Relaxed structures from a DFT study of these cases:
- interstitial F in Mo3Al (Pm-3n)
- off-center F on Al's site in Mo3Al (Pm-3n)
- off-center F on Mo's site in Mo3Al (Pm-3n)

They can include metastable forms and reference structures, such as a clean host or a free molecule. Learned potentials proposed many of the starting structures, and made any amorphous part.

A periodic cell (Al54FMo162), relaxed in r2SCAN:
217
Lattice="14.8408 0 0 0 14.8408 0 0 0 14.8408" pbc="T T T"
Mo 7.42 1.24 0
Mo 2.477 8.666 0
Mo 7.42 8.659 0
Mo 12.364 8.666 0
Al 0 9.888 0.007
Al 4.949 9.896 0.001
Al 9.892 9.896 0.001
Mo 7.42 11.129 0
Mo 2.486 13.612 0.005
Mo 7.42 13.601 -0.001
Mo 12.355 13.612 0.005
Al 4.965 14.835 0.001
Al 9.876 14.835 0.001
Mo 4.954 2.477 1.238
Mo 9.887 2.477 1.238
Mo 0 2.713 1.201
Mo 0 7.443 1.24
Mo 4.949 7.422 1.236
Mo 9.892 7.422 1.236
Mo 4.954 12.364 1.242
Mo 9.887 12.364 1.242
F 0 0.652 1.258
Mo 0 12.323 1.252
Al 2.484 2.476 2.469
Al 7.42 2.476 2.473
Al 12.357 2.476 2.469
Mo 6.185 4.949 2.472
Mo 8.656 4.949 2.472
Mo 1.24 4.962 2.461
Mo 3.718 4.953 2.467
Mo 11.123 4.953 2.467
Mo 13.601 4.962 2.461
Al 2.475 7.422 2.473
Al 7.42 7.419 2.473
Al 12.366 7.422 2.473
Mo 1.24 9.889 2.481
Mo 3.714 9.886 2.477
Mo 6.186 9.89 2.476
Mo 8.655 9.89 2.476
Mo 11.127 9.886 2.477
Mo 13.601 9.889 2.481
Al 2.484 12.343 2.482
Al 12.356 12.343 2.482
Al 7.42 12.362 2.475
Mo 3.743 14.83 2.495
Mo 6.198 14.839 2.48
Mo 8.642 14.839 2.48
Mo 11.098 14.83 2.495
Mo 1.354 14.771 2.649
Mo 13.486 14.771 2.649
Mo 0 2.487 3.727
Mo 4.952 2.469 3.712
Mo 9.889 2.469 3.712
Mo 0 7.426 3.713
Mo 4.949 7.419 3.71
Mo 9.892 7.419 3.71
Mo 0 12.346 3.729
Mo 4.956 12.362 3.719
Mo 9.885 12.362 3.719
Mo 2.476 3.713 4.946
Mo 7.42 3.709 4.948
Mo 12.365 3.713 4.946
Al 4.949 4.944 4.944
Al 9.892 4.944 4.944
Al 0 4.952 4.932
Mo 2.479 6.184 4.946
Mo 7.42 6.182 4.946
Mo 12.362 6.184 4.946
Mo 2.476 8.651 4.948
Mo 7.42 8.655 4.948
Mo 12.364 8.651 4.948
Al 4.949 9.889 4.95
Al 9.892 9.889 4.95
Mo 2.484 1.23 4.956
Mo 7.42 1.236 4.951
Mo 12.357 1.23 4.956
Al 0 9.886 4.954
Mo 2.477 11.12 4.958
Mo 7.42 11.127 4.951
Mo 12.364 11.12 4.958
Mo 2.487 13.584 4.977
Mo 7.42 13.6 4.953
Mo 12.354 13.584 4.977
Al 0 14.836 4.992
Al 4.953 14.837 4.959
Al 9.888 14.837 4.959
Mo 0 2.48 6.185
Mo 4.951 2.474 6.185
Mo 9.889 2.474 6.185
Mo 0 7.418 6.185
Mo 4.948 7.417 6.183
Mo 9.892 7.417 6.183
Mo 0 12.358 6.197
Mo 4.955 12.361 6.191
Mo 9.886 12.361 6.191
Mo 1.247 -0.001 7.417
Mo 13.594 -0.001 7.417
Al 2.478 2.473 7.418
Al 7.42 2.473 7.422
Al 12.363 2.473 7.418
Mo 1.238 4.943 7.41
Mo 3.712 4.947 7.417
Mo 6.184 4.947 7.418
Mo 8.656 4.947 7.418
Mo 11.129 4.947 7.417
Mo 13.603 4.943 7.41
Al 2.474 7.417 7.419
Al 7.42 7.419 7.421
Al 12.367 7.417 7.419
Mo 1.238 9.889 7.425
Mo 3.712 9.889 7.423
Mo 6.185 9.89 7.423
Mo 8.656 9.89 7.423
Mo 11.129 9.889 7.423
Mo 13.602 9.889 7.425
Al 2.478 12.36 7.432
Al 7.42 12.363 7.426
Al 12.363 12.36 7.432
Mo 3.72 14.838 7.43
Mo 6.186 14.838 7.425
Mo 8.655 14.838 7.425
Mo 11.121 14.838 7.43
Mo 0 2.481 8.653
Mo 4.95 2.475 8.656
Mo 9.891 2.475 8.656
Mo 0 7.424 8.653
Mo 4.948 7.421 8.656
Mo 9.893 7.421 8.656
Mo 0 12.358 8.658
Mo 4.951 12.365 8.662
Mo 9.89 12.365 8.662
Al 0 0.004 9.854
Al 4.949 0.001 9.896
Al 9.892 0.001 9.896
Mo 2.478 1.241 9.885
Mo 7.42 1.239 9.897
Mo 12.363 1.241 9.885
Mo 2.476 3.716 9.883
Mo 7.42 3.712 9.894
Mo 12.364 3.716 9.883
Al 4.948 4.949 9.89
Al 9.892 4.949 9.89
Al 0 4.953 9.879
Mo 2.476 6.188 9.89
Mo 7.42 6.185 9.894
Mo 12.365 6.188 9.89
Mo 2.475 8.658 9.891
Mo 7.42 8.658 9.893
Mo 12.366 8.658 9.891
Al 0 9.894 9.896
Al 4.948 9.894 9.895
Al 9.893 9.894 9.895
Mo 2.475 11.13 9.896
Mo 7.42 11.131 9.898
Mo 12.365 11.13 9.896
Mo 2.478 13.603 9.889
Mo 7.42 13.604 9.898
Mo 12.362 13.603 9.889
Mo 0 2.483 11.119
Mo 4.951 2.476 11.128
Mo 9.89 2.476 11.128
Mo 0 7.423 11.123
Mo 4.949 7.422 11.129
Mo 9.892 7.422 11.129
Mo 0 12.373 11.121
Mo 4.947 12.368 11.133
Mo 9.894 12.368 11.133
Mo 1.253 0.014 12.297
Mo 13.588 0.014 12.297
Al 2.476 2.491 12.349
Al 12.365 2.491 12.349
Mo 1.241 4.964 12.347
Mo 13.6 4.964 12.347
Mo 3.719 0.006 12.365
Mo 6.186 0.003 12.364
Mo 8.655 0.003 12.364
Mo 11.121 0.006 12.365
Al 7.42 2.478 12.369
Mo 3.714 4.957 12.361
Mo 6.186 4.951 12.364
Mo 8.655 4.951 12.364
Mo 11.127 4.957 12.361
Al 2.475 7.429 12.363
Al 7.42 7.423 12.367
Al 12.365 7.429 12.363
Mo 1.239 9.896 12.365
Mo 3.712 9.898 12.366
Mo 6.185 9.896 12.368
Mo 8.656 9.896 12.368
Mo 11.129 9.898 12.366
Mo 13.602 9.896 12.365
Al 2.475 12.375 12.367
Al 7.42 12.369 12.369
Al 12.366 12.375 12.367
Mo 0 2.524 13.587
Mo 4.946 2.474 13.603
Mo 9.894 2.474 13.603
Mo 0 7.448 13.591
Mo 4.948 7.424 13.602
Mo 9.893 7.424 13.602
Mo 0 12.31 13.59
Mo 4.95 12.366 13.605
Mo 9.891 12.366 13.605
Al 0 14.692 14.542
Mo 2.541 1.258 14.802
Mo 12.3 1.258 14.802
Mo 2.48 3.732 14.831
Mo 7.42 3.715 14.838
Mo 12.361 3.732 14.831
Al 4.952 4.948 14.836
Al 9.888 4.948 14.836
Al 0 5.038 14.8
Mo 2.487 6.198 14.835
Mo 7.42 6.187 14.839
Mo 12.354 6.198 14.835
Mo 2.477 11.134 14.838
Mo 12.364 11.134 14.838

A periodic cell (Al54FMo162), relaxed in r2SCAN:
217
Lattice="14.8408 0 0 0 14.8408 0 0 0 14.8408" pbc="T T T"
Al 9.884 0.009 0.005
Mo 12.358 3.733 0.009
Mo 12.353 6.201 0.002
Mo 2.476 8.653 0
Mo 7.421 8.657 0
Mo 12.365 8.664 0.001
Al 0.005 9.884 0.009
Al 4.951 9.887 0
Al 9.893 9.897 0.002
Mo 7.422 11.126 0
Mo 12.368 11.128 0.004
Mo 7.436 13.597 -0.001
Mo 12.32 13.594 0.019
F 0.856 0.856 0.856
Mo 4.96 2.471 1.224
Mo 9.886 2.481 1.237
Mo 14.707 2.683 1.236
Mo 4.944 7.414 1.235
Mo 9.888 7.426 1.237
Mo 14.838 7.431 1.243
Mo 14.837 12.349 1.249
Mo 4.96 12.352 1.242
Mo 9.893 12.367 1.241
Mo 8.653 0 2.476
Al 2.487 2.487 2.487
Al 7.416 2.472 2.47
Al 12.33 2.479 2.49
Mo 3.705 4.946 2.464
Mo 6.181 4.944 2.471
Mo 8.648 4.949 2.473
Mo 1.224 4.96 2.471
Mo 11.116 4.963 2.475
Mo 13.581 4.982 2.477
Al 2.47 7.416 2.472
Al 7.416 7.419 2.473
Al 12.36 7.434 2.478
Mo 1.237 9.886 2.481
Mo 3.715 9.879 2.476
Mo 6.185 9.89 2.476
Mo 8.655 9.892 2.476
Mo 11.127 9.894 2.477
Mo 13.602 9.89 2.482
Al 2.49 12.33 2.479
Al 7.423 12.365 2.474
Al 12.369 12.354 2.487
Mo 3.705 14.829 2.475
Mo 6.182 14.839 2.479
Mo 11.121 14.834 2.484
Mo 13.569 14.818 2.534
Mo 1.236 14.707 2.683
Mo 4.946 2.464 3.705
Mo 9.879 2.476 3.715
Mo 14.829 2.475 3.705
Mo 4.946 7.415 3.71
Mo 9.888 7.423 3.713
Mo 14.838 7.427 3.717
Mo 0.009 12.358 3.733
Mo 4.953 12.361 3.719
Mo 9.89 12.368 3.714
Mo 7.414 1.235 4.944
Mo 2.464 3.705 4.946
Mo 7.415 3.71 4.946
Al 4.94 4.94 4.94
Al 9.886 4.949 4.948
Al 14.834 4.948 4.939
Mo 2.471 6.181 4.944
Mo 7.414 6.182 4.946
Mo 2.473 8.648 4.949
Mo 7.419 8.655 4.948
Al 4.948 9.886 4.949
Al 9.891 9.894 4.949
Mo 7.42 11.128 4.948
Mo 7.417 13.602 4.947
Al 4.939 14.834 4.948
Al 9.887 0 4.951
Mo 2.471 1.224 4.96
Mo 12.352 1.242 4.96
Mo 12.361 3.719 4.953
Mo 12.358 6.189 4.955
Mo 12.363 8.658 4.953
Al 14.838 9.888 4.955
Mo 2.475 11.116 4.963
Mo 12.363 11.127 4.958
Mo 2.477 13.581 4.982
Mo 12.36 13.601 4.957
Al 14.817 14.838 5.005
Mo 4.944 2.471 6.181
Mo 9.89 2.476 6.185
Mo 14.839 2.479 6.182
Mo 4.946 7.414 6.182
Mo 9.89 7.422 6.185
Mo 14.838 7.417 6.187
Mo 0.002 12.353 6.201
Mo 4.955 12.358 6.189
Mo 9.893 12.366 6.187
Mo 8.657 0 7.421
Mo 11.126 0 7.422
Mo 13.597 -0.001 7.436
Al 2.472 2.47 7.416
Al 7.419 2.473 7.416
Al 12.365 2.474 7.423
Mo 1.235 4.944 7.414
Mo 3.71 4.946 7.415
Mo 6.182 4.946 7.414
Mo 8.655 4.948 7.419
Mo 11.128 4.948 7.42
Mo 13.602 4.947 7.417
Al 2.473 7.416 7.419
Al 7.419 7.419 7.419
Al 12.365 7.421 7.424
Mo 1.237 9.888 7.426
Mo 3.713 9.888 7.423
Mo 6.185 9.89 7.422
Mo 8.658 9.892 7.422
Mo 11.13 9.893 7.424
Mo 13.603 9.893 7.426
Al 2.478 12.36 7.434
Al 7.424 12.365 7.421
Al 12.366 12.366 7.427
Mo 1.243 14.838 7.431
Mo 3.717 14.838 7.427
Mo 6.187 14.838 7.417
Mo 4.949 2.473 8.648
Mo 0 2.476 8.653
Mo 9.892 2.476 8.655
Mo 0 7.421 8.657
Mo 4.948 7.419 8.655
Mo 9.892 7.422 8.658
Mo 0.001 12.365 8.664
Mo 4.953 12.363 8.658
Mo 9.894 12.368 8.659
Al 0.009 0.005 9.884
Al 9.897 0.002 9.893
Mo 2.481 1.237 9.886
Mo 7.426 1.237 9.888
Mo 12.367 1.241 9.893
Mo 2.476 3.715 9.879
Mo 7.423 3.713 9.888
Mo 12.368 3.714 9.89
Al 4.949 4.948 9.886
Al 9.894 4.949 9.891
Al 0 4.951 9.887
Mo 2.476 6.185 9.89
Mo 7.422 6.185 9.89
Mo 12.366 6.187 9.893
Mo 2.476 8.655 9.892
Mo 7.422 8.658 9.892
Mo 12.368 8.659 9.894
Al 0.002 9.893 9.897
Al 4.949 9.891 9.894
Al 9.895 9.895 9.895
Mo 2.477 11.127 9.894
Mo 7.424 11.13 9.893
Mo 12.369 11.132 9.899
Mo 2.482 13.602 9.89
Mo 7.426 13.603 9.893
Mo 12.367 13.604 9.893
Al 4.955 14.838 9.888
Mo 4.963 2.475 11.116
Mo 9.894 2.477 11.127
Mo 14.834 2.484 11.121
Mo 0 7.422 11.126
Mo 4.948 7.42 11.128
Mo 9.893 7.424 11.13
Mo 0.004 12.368 11.128
Mo 4.958 12.363 11.127
Mo 9.899 12.369 11.132
Mo 13.594 0.019 12.32
Al 2.479 2.49 12.33
Mo 1.249 14.837 12.349
Mo 3.733 0.009 12.358
Mo 6.201 0.002 12.353
Mo 8.664 0.001 12.365
Mo 11.128 0.004 12.368
Al 7.434 2.478 12.36
Al 12.354 2.487 12.369
Mo 1.242 4.96 12.352
Mo 3.719 4.953 12.361
Mo 6.189 4.955 12.358
Mo 8.658 4.953 12.363
Mo 11.127 4.958 12.363
Mo 13.601 4.957 12.36
Al 2.474 7.423 12.365
Al 7.421 7.424 12.365
Al 12.366 7.427 12.366
Mo 1.241 9.893 12.367
Mo 3.714 9.89 12.368
Mo 6.187 9.893 12.366
Mo 8.659 9.894 12.368
Mo 11.132 9.899 12.369
Mo 13.604 9.893 12.367
Al 2.487 12.369 12.354
Al 7.427 12.366 12.366
Al 12.374 12.374 12.374
Mo 4.982 2.477 13.581
Mo 9.89 2.482 13.602
Mo 14.818 2.534 13.569
Mo -0.001 7.436 13.597
Mo 4.947 7.417 13.602
Mo 9.893 7.426 13.603
Mo 0.019 12.32 13.594
Mo 4.957 12.36 13.601
Mo 9.893 12.367 13.604
Mo 2.683 1.236 14.707
Al 14.674 14.674 14.674
Mo 7.431 1.243 14.838
Mo 12.349 1.249 14.837
Mo 2.475 3.705 14.829
Mo 7.427 3.717 14.838
Al 4.948 4.939 14.834
Al 9.888 4.955 14.838
Al 14.838 5.005 14.817
Mo 2.479 6.182 14.839
Mo 7.417 6.187 14.838
Mo 2.484 11.121 14.834
Mo 2.534 13.569 14.818
Al 5.005 14.817 14.838

A periodic cell (Al53FMo162), relaxed in r2SCAN:
216
Lattice="14.8408 0 0 0 14.8408 0 0 0 14.8408" pbc="T T T"
Al 4.931 0.005 0
F 0.335 0.841 0
Mo 2.45 1.19 0
Mo 7.424 1.23 0
Mo 12.331 1.24 0
Mo 2.484 3.699 0
Mo 7.417 3.705 0
Mo 12.36 3.708 0
Al 0.001 4.926 0
Al 4.946 4.941 0
Al 9.894 4.941 0
Mo 2.472 6.18 0
Mo 7.421 6.181 0
Mo 12.372 6.187 0
Mo 2.469 8.658 0
Mo 7.424 8.656 0
Mo 12.37 8.669 0
Al -0.001 9.933 0
Al 4.951 9.889 0
Al 9.898 9.894 0
Mo 2.487 11.122 0
Mo 7.423 11.131 0
Mo 12.364 11.149 0
Mo 2.498 13.579 0
Mo 7.422 13.605 0
Mo 12.418 13.635 0
Al 9.914 14.828 0
Mo 4.946 2.469 1.236
Mo 9.898 2.467 1.238
Mo -0.001 7.419 1.232
Mo 4.945 7.416 1.236
Mo 9.895 7.42 1.236
Mo 0.006 12.422 1.225
Mo 4.951 12.364 1.238
Mo 9.895 12.366 1.237
Mo 14.836 2.506 1.309
Mo 11.138 0 2.487
Al 2.481 2.468 2.477
Al 7.422 2.47 2.473
Al 12.369 2.472 2.479
Mo 1.233 4.946 2.475
Mo 3.711 4.944 2.474
Mo 6.182 4.943 2.475
Mo 8.656 4.946 2.474
Mo 11.128 4.947 2.473
Mo 13.6 4.955 2.476
Al 2.472 7.42 2.473
Al 7.419 7.418 2.472
Al 12.366 7.428 2.472
Mo 1.237 9.893 2.473
Mo 3.713 9.89 2.474
Mo 6.186 9.892 2.474
Mo 8.659 9.893 2.473
Mo 11.131 9.898 2.473
Mo 13.607 9.9 2.471
Al 2.476 12.358 2.474
Al 7.424 12.366 2.473
Al 12.371 12.37 2.47
Mo 1.241 14.822 2.509
Mo 3.711 14.833 2.484
Mo 6.186 14.838 2.473
Mo 8.662 14.839 2.473
Mo 13.612 14.833 2.47
Mo -0.001 2.496 3.732
Mo 4.947 2.47 3.714
Mo 9.893 2.472 3.712
Mo -0.001 7.426 3.709
Mo 4.947 7.418 3.71
Mo 9.893 7.42 3.71
Mo 0.002 12.36 3.707
Mo 4.949 12.365 3.712
Mo 9.896 12.368 3.712
Al 9.894 -0.001 4.948
Al 14.834 0.001 4.935
Mo 7.421 1.235 4.947
Mo 2.472 3.712 4.95
Mo 7.42 3.709 4.947
Mo 12.366 3.715 4.949
Al 4.946 4.946 4.948
Al 9.893 4.947 4.947
Al -0.001 4.956 4.95
Mo 2.474 6.184 4.948
Mo 7.42 6.183 4.946
Mo 12.366 6.187 4.947
Mo 2.473 8.658 4.946
Mo 7.421 8.657 4.946
Mo 12.368 8.66 4.947
Al 0 9.896 4.946
Al 4.947 9.892 4.947
Al 9.894 9.894 4.946
Mo 2.473 11.13 4.948
Mo 7.421 11.13 4.947
Mo 12.368 11.132 4.945
Mo 2.469 13.606 4.944
Mo 7.421 13.603 4.947
Mo 12.368 13.607 4.947
Al 4.945 14.838 4.948
Mo 2.474 1.239 4.953
Mo 12.364 1.24 4.956
Mo -0.001 2.475 6.193
Mo 4.949 2.473 6.183
Mo 9.892 2.474 6.184
Mo -0.001 7.424 6.183
Mo 4.947 7.42 6.184
Mo 9.893 7.421 6.183
Mo -0.001 12.369 6.182
Mo 4.947 12.365 6.185
Mo 9.894 12.367 6.184
Mo 1.234 -0.001 7.42
Mo 6.184 -0.001 7.42
Mo 8.658 0 7.42
Mo 11.132 0 7.42
Mo 13.606 -0.001 7.42
Al 2.477 2.474 7.42
Al 7.421 2.473 7.42
Al 12.364 2.476 7.42
Mo 3.71 4.949 7.42
Mo 6.184 4.946 7.42
Mo 8.657 4.948 7.42
Mo 11.13 4.95 7.42
Mo 1.236 4.952 7.42
Mo 13.603 4.953 7.42
Al 2.473 7.423 7.42
Al 7.42 7.42 7.42
Al 12.367 7.424 7.42
Mo 1.237 9.896 7.42
Mo 3.71 9.895 7.42
Mo 6.184 9.894 7.42
Mo 8.657 9.894 7.42
Mo 11.131 9.896 7.42
Mo 13.604 9.896 7.42
Al 2.472 12.369 7.42
Al 7.421 12.367 7.42
Al 12.368 12.368 7.42
Mo 3.71 14.839 7.42
Mo -0.001 2.475 8.647
Mo 4.949 2.473 8.657
Mo 9.892 2.474 8.657
Mo -0.001 7.424 8.658
Mo 4.947 7.42 8.657
Mo 9.893 7.421 8.657
Mo -0.001 12.369 8.658
Mo 4.947 12.365 8.656
Mo 9.894 12.367 8.657
Al 9.894 -0.001 9.893
Al 14.834 0.001 9.906
Mo 2.474 1.239 9.887
Mo 7.421 1.235 9.894
Mo 12.364 1.24 9.884
Mo 2.472 3.712 9.891
Mo 7.42 3.709 9.894
Mo 12.366 3.715 9.892
Al 4.946 4.946 9.893
Al 9.893 4.947 9.894
Al -0.001 4.956 9.891
Mo 2.474 6.184 9.893
Mo 7.42 6.183 9.895
Mo 12.366 6.187 9.894
Mo 2.473 8.658 9.895
Mo 7.421 8.657 9.895
Mo 12.368 8.66 9.894
Al 0 9.896 9.895
Al 4.947 9.892 9.894
Al 9.894 9.894 9.894
Mo 2.473 11.13 9.893
Mo 7.421 11.13 9.894
Mo 12.368 11.132 9.896
Mo 2.469 13.606 9.897
Mo 7.421 13.603 9.894
Mo 12.368 13.607 9.893
Al 4.945 14.838 9.893
Mo -0.001 2.496 11.109
Mo 4.947 2.47 11.126
Mo 9.893 2.472 11.129
Mo -0.001 7.426 11.132
Mo 4.947 7.418 11.131
Mo 9.893 7.42 11.131
Mo 0.002 12.36 11.134
Mo 4.949 12.365 11.129
Mo 9.896 12.368 11.129
Mo 1.241 14.822 12.332
Mo 11.138 0 12.354
Al 2.481 2.468 12.363
Al 7.422 2.47 12.368
Al 12.369 2.472 12.361
Mo 1.233 4.946 12.366
Mo 3.711 4.944 12.367
Mo 6.182 4.943 12.366
Mo 8.656 4.946 12.367
Mo 11.128 4.947 12.368
Mo 13.6 4.955 12.365
Al 2.472 7.42 12.368
Al 7.419 7.418 12.369
Al 12.366 7.428 12.369
Mo 1.237 9.893 12.368
Mo 3.713 9.89 12.367
Mo 6.186 9.892 12.367
Mo 8.659 9.893 12.368
Mo 11.131 9.898 12.367
Mo 13.607 9.9 12.369
Al 2.476 12.358 12.367
Al 7.424 12.366 12.368
Al 12.371 12.37 12.371
Mo 3.711 14.833 12.357
Mo 6.186 14.838 12.368
Mo 8.662 14.839 12.368
Mo 13.612 14.833 12.371
Mo 14.836 2.506 13.532
Mo 4.946 2.469 13.605
Mo 9.898 2.467 13.603
Mo -0.001 7.419 13.609
Mo 4.945 7.416 13.604
Mo 9.895 7.42 13.604
Mo 0.006 12.422 13.616
Mo 4.951 12.364 13.603
Mo 9.895 12.366 13.604

A periodic cell (Al54FMo161), relaxed in r2SCAN:
216
Lattice="14.8408 0 0 0 14.8408 0 0 0 14.8408" pbc="T T T"
Al 9.911 0.002 0.009
Mo 7.423 1.236 0.003
Mo 7.421 3.711 0
Mo 12.361 3.715 0.001
Al 9.89 4.948 -0.001
Mo 2.473 6.183 0.001
Mo 7.418 6.185 -0.001
Mo 12.362 6.189 0
Mo 7.42 8.657 -0.001
Mo 12.366 8.662 0
Al 0 9.9 0.001
Al 4.947 9.895 0.002
Al 9.894 9.897 0.002
Mo 2.474 11.132 0.01
Mo 7.423 11.131 0.002
Mo 12.366 11.135 0.005
Mo 7.425 13.604 0.008
Al 4.96 14.837 0.003
Al 0.055 0.014 0.067
Mo 4.933 2.471 1.232
Mo 9.895 2.47 1.235
Mo 14.775 2.542 1.226
Mo -0.001 7.427 1.235
Mo 4.947 7.421 1.235
Mo 9.893 7.421 1.238
Mo 14.81 12.344 1.243
Mo 4.927 12.37 1.24
Mo 9.898 12.376 1.239
Al 2.48 2.541 2.412
Mo 11.18 0 2.477
Mo 13.676 0.015 2.489
Al 7.418 2.467 2.47
Al 12.344 2.466 2.47
Mo 6.18 4.943 2.471
Mo 8.651 4.943 2.473
Mo 1.235 4.964 2.468
Mo 3.707 4.964 2.471
Mo 11.126 4.953 2.472
Mo 13.598 4.956 2.474
Al 2.473 7.436 2.472
Al 7.42 7.419 2.473
Al 12.366 7.427 2.474
Mo 1.234 9.893 2.475
Mo 3.706 9.911 2.475
Mo 6.183 9.891 2.474
Mo 8.655 9.899 2.474
Mo 11.13 9.898 2.475
Mo 13.605 9.897 2.475
Al 2.408 12.393 2.479
Al 7.409 12.371 2.473
Al 12.366 12.383 2.478
Mo 3.697 14.735 2.467
Mo 6.169 14.837 2.467
Mo 8.666 14.837 2.473
F 1.82 0.863 2.925
Mo 4.936 2.473 3.699
Mo 9.892 2.468 3.711
Mo 14.755 2.531 3.71
Mo -0.001 7.422 3.712
Mo 4.946 7.417 3.709
Mo 9.891 7.421 3.709
Mo 14.811 12.35 3.717
Mo 4.928 12.362 3.71
Mo 9.896 12.374 3.711
Al 9.899 -0.001 4.94
Mo 7.419 1.235 4.94
Mo 2.464 3.691 4.937
Mo 7.416 3.707 4.943
Mo 12.369 3.711 4.941
Al 4.941 4.938 4.945
Al 9.891 4.944 4.946
Al -0.001 4.956 4.949
Mo 2.474 6.174 4.942
Mo 7.417 6.182 4.945
Mo 12.362 6.185 4.947
Mo 7.421 8.654 4.947
Mo 12.363 8.658 4.949
Al 4.948 9.887 4.948
Al 9.893 9.895 4.948
Al 14.837 9.892 4.948
Mo 2.472 11.112 4.95
Mo 7.422 11.128 4.945
Mo 12.363 11.13 4.948
Mo 7.417 13.602 4.939
Al 4.953 14.832 4.938
Mo 2.501 1.21 5.01
Mo 12.366 1.232 4.959
Mo 2.472 8.649 4.952
Mo 2.507 13.548 5.014
Mo 12.371 13.604 4.959
Al -0.001 14.822 4.951
Mo 4.936 2.46 6.182
Mo 9.89 2.471 6.184
Mo 14.834 2.468 6.178
Mo 4.945 7.415 6.184
Mo 9.89 7.419 6.184
Mo 14.838 7.421 6.185
Mo -0.001 12.367 6.192
Mo 4.955 12.36 6.189
Mo 9.894 12.369 6.184
Mo 3.714 0 7.423
Mo 8.661 -0.001 7.417
Al 2.471 2.477 7.433
Al 7.418 2.471 7.416
Al 12.365 2.474 7.421
Mo 1.234 4.946 7.42
Mo 3.707 4.946 7.418
Mo 6.181 4.942 7.415
Mo 8.655 4.946 7.42
Mo 11.127 4.946 7.419
Mo 13.6 4.947 7.422
Al 2.472 7.418 7.42
Al 7.419 7.418 7.42
Al 12.365 7.42 7.421
Mo 1.236 9.891 7.42
Mo 3.711 9.888 7.423
Mo 6.185 9.893 7.419
Mo 8.658 9.892 7.421
Mo 11.13 9.895 7.42
Mo 13.604 9.891 7.424
Al 2.476 12.36 7.437
Al 7.425 12.365 7.42
Al 12.367 12.365 7.425
Mo 1.24 14.838 7.427
Mo 6.186 14.838 7.419
Mo 11.131 14.839 7.423
Mo 13.605 14.839 7.422
Mo 4.952 2.473 8.655
Mo 9.893 2.473 8.658
Mo 14.839 2.472 8.651
Mo -0.001 7.42 8.658
Mo 4.947 7.418 8.657
Mo 9.893 7.421 8.657
Mo -0.001 12.365 8.663
Mo 4.953 12.362 8.659
Mo 9.895 12.366 8.66
Al -0.001 -0.001 9.899
Al 9.895 0 9.896
Mo 2.473 1.235 9.892
Mo 7.422 1.236 9.892
Mo 12.368 1.236 9.896
Mo 2.474 3.715 9.89
Mo 7.422 3.71 9.892
Mo 12.368 3.711 9.894
Al 0 4.947 9.892
Al 4.948 4.947 9.89
Al 9.894 4.948 9.893
Mo 2.474 6.184 9.891
Mo 7.42 6.182 9.893
Mo 12.366 6.184 9.893
Mo 2.474 8.656 9.895
Mo 7.421 8.657 9.894
Mo 12.367 8.657 9.895
Al 0.001 9.893 9.895
Al 4.95 9.891 9.895
Al 9.895 9.893 9.895
Mo 2.475 11.126 9.9
Mo 7.424 11.129 9.895
Mo 12.369 11.13 9.898
Mo 2.473 13.599 9.894
Mo 7.423 13.603 9.895
Mo 12.367 13.603 9.899
Al 4.949 14.838 9.891
Mo 0 2.476 11.13
Mo 4.953 2.473 11.125
Mo 9.895 2.475 11.13
Mo -0.001 7.422 11.131
Mo 4.947 7.42 11.13
Mo 9.894 7.421 11.132
Mo 0.002 12.367 11.138
Mo 4.952 12.364 11.13
Mo 9.896 12.366 11.132
Al 2.476 2.484 12.34
Mo 1.237 0.001 12.363
Mo 3.716 0.001 12.355
Mo 6.189 0 12.363
Mo 8.665 0 12.373
Mo 11.137 0.001 12.371
Mo 13.614 0.003 12.386
Al 7.425 2.474 12.367
Al 12.369 2.476 12.369
Mo 6.184 4.947 12.367
Mo 8.657 4.948 12.366
Mo 11.129 4.948 12.368
Mo 1.236 4.951 12.363
Mo 3.711 4.951 12.362
Mo 13.603 4.951 12.362
Al 2.472 7.422 12.367
Al 7.419 7.421 12.366
Al 12.365 7.423 12.368
Mo 1.238 9.897 12.37
Mo 3.711 9.893 12.368
Mo 6.185 9.896 12.371
Mo 8.658 9.895 12.369
Mo 11.132 9.898 12.37
Mo 13.605 9.896 12.368
Al 2.477 12.369 12.368
Al 7.424 12.368 12.37
Al 12.371 12.369 12.372
Mo 0.004 2.468 13.601
Mo 4.954 2.472 13.596
Mo 9.894 2.472 13.603
Mo -0.001 7.427 13.602
Mo 4.945 7.422 13.604
Mo 9.891 7.422 13.604
Mo 0.005 12.386 13.611
Mo 4.953 12.367 13.602
Mo 9.897 12.371 13.607
Mo 2.527 1.227 14.729
Mo 12.383 1.237 14.835
Mo 2.463 3.708 14.828
Al 4.943 4.944 14.837
Al 14.836 4.963 14.832
Mo 2.473 8.662 14.836
Mo 2.507 13.609 14.803
Mo 12.391 13.61 14.839
